Relaxed point defects in Zr3ZnS (Cmcm)

Each is one defect in a periodic cell, named by the atoms that it adds and removes. Nearby atoms may have rearranged, and its site needn't be the most stable one. Unless it was free, the lattice is the bulk crystal's, which may come from another functional.

One Zn vacancy (S10Zn9Zr30), relaxed in r2SCAN:
49
Lattice="0 0 9.4143 -8.9507 -5.8451 0 8.9507 -5.8451 0" pbc="T T T"
S -5.407 -5.895 0.011
S 5.407 -5.895 0.011
S 0 -0.059 0.003
S -1.794 -5.787 0.057
S 1.794 -5.787 0.057
Zr -3.543 -7.518 0.567
Zr 0 -7.468 0.603
Zr 3.543 -7.518 0.567
Zr -1.761 -1.763 0.672
Zr 1.761 -1.763 0.672
Zr 0 -10.948 2.354
Zn -1.76 -8.853 2.354
Zn 1.76 -8.853 2.354
Zr -5.449 -5.13 2.354
Zr 5.449 -5.13 2.354
Zr -1.595 -4.758 2.354
Zr 1.595 -4.758 2.354
Zn -3.665 -2.985 2.354
Zn 3.665 -2.985 2.354
Zr -1.761 -1.763 4.035
Zr 1.761 -1.763 4.035
Zr -3.543 -7.518 4.14
Zr 0 -7.468 4.105
Zr 3.543 -7.518 4.14
S -1.794 -5.787 4.65
S 1.794 -5.787 4.65
S -5.407 -5.895 4.696
S 5.407 -5.895 4.696
S 0 -0.059 4.704
Zr -1.764 -10.022 5.278
Zr 1.764 -10.022 5.278
Zr -3.632 -4.172 5.263
Zr 3.632 -4.172 5.263
Zr 0 -4.183 5.448
Zn -3.53 -8.698 7.061
Zn 3.53 -8.698 7.061
Zn 0 -8.639 7.061
Zr -5.339 -6.595 7.061
Zr 5.339 -6.595 7.061
Zr -1.81 -6.512 7.061
Zr 1.81 -6.512 7.061
Zn -1.902 -2.878 7.061
Zn 1.902 -2.878 7.061
Zr 0 -0.858 7.061
Zr 0 -4.183 8.674
Zr -1.764 -10.022 8.843
Zr 1.764 -10.022 8.843
Zr -3.632 -4.172 8.859
Zr 3.632 -4.172 8.859

One S vacancy (S9Zn10Zr30), relaxed in r2SCAN:
49
Lattice="0 0 9.4143 -8.9507 -5.8451 0 8.9507 -5.8451 0" pbc="T T T"
S -5.351 -5.845 0
S -1.775 -5.845 0
S 1.775 -5.845 0
S 5.351 -5.845 0
Zr -1.73 -1.625 0.524
Zr 1.73 -1.625 0.524
Zr 0 -7.566 0.55
Zr -3.569 -7.534 0.594
Zr 3.569 -7.534 0.594
Zr 0 -11.065 2.212
Zr -5.378 -5.09 2.346
Zr 5.378 -5.09 2.346
Zn -3.544 -2.967 2.324
Zn 3.544 -2.967 2.324
Zn 0 -2.938 2.342
Zn -1.745 -8.864 2.369
Zn 1.745 -8.864 2.369
Zr -1.776 -5.097 2.354
Zr 1.776 -5.097 2.354
Zr -3.582 -7.536 4.104
Zr 0 -7.518 4.132
Zr 3.582 -7.536 4.104
Zr -1.792 -1.685 4.159
Zr 1.792 -1.685 4.159
S -5.361 -5.845 4.707
S -1.802 -5.845 4.707
S 1.802 -5.845 4.707
S 5.361 -5.845 4.707
S 0 0 4.707
Zr -1.792 -10.005 5.255
Zr 1.792 -10.005 5.255
Zr -3.582 -4.155 5.31
Zr 0 -4.173 5.282
Zr 3.582 -4.155 5.31
Zn -1.745 -2.826 7.045
Zn 1.745 -2.826 7.045
Zn 0 -8.752 7.072
Zn -3.544 -8.724 7.09
Zn 3.544 -8.724 7.09
Zr -5.378 -6.601 7.068
Zr -1.776 -6.594 7.06
Zr 1.776 -6.594 7.06
Zr 5.378 -6.601 7.068
Zr 0 -0.625 7.202
Zr -3.569 -4.156 8.82
Zr 3.569 -4.156 8.82
Zr -1.73 -10.065 8.89
Zr 1.73 -10.065 8.89
Zr 0 -4.124 8.864
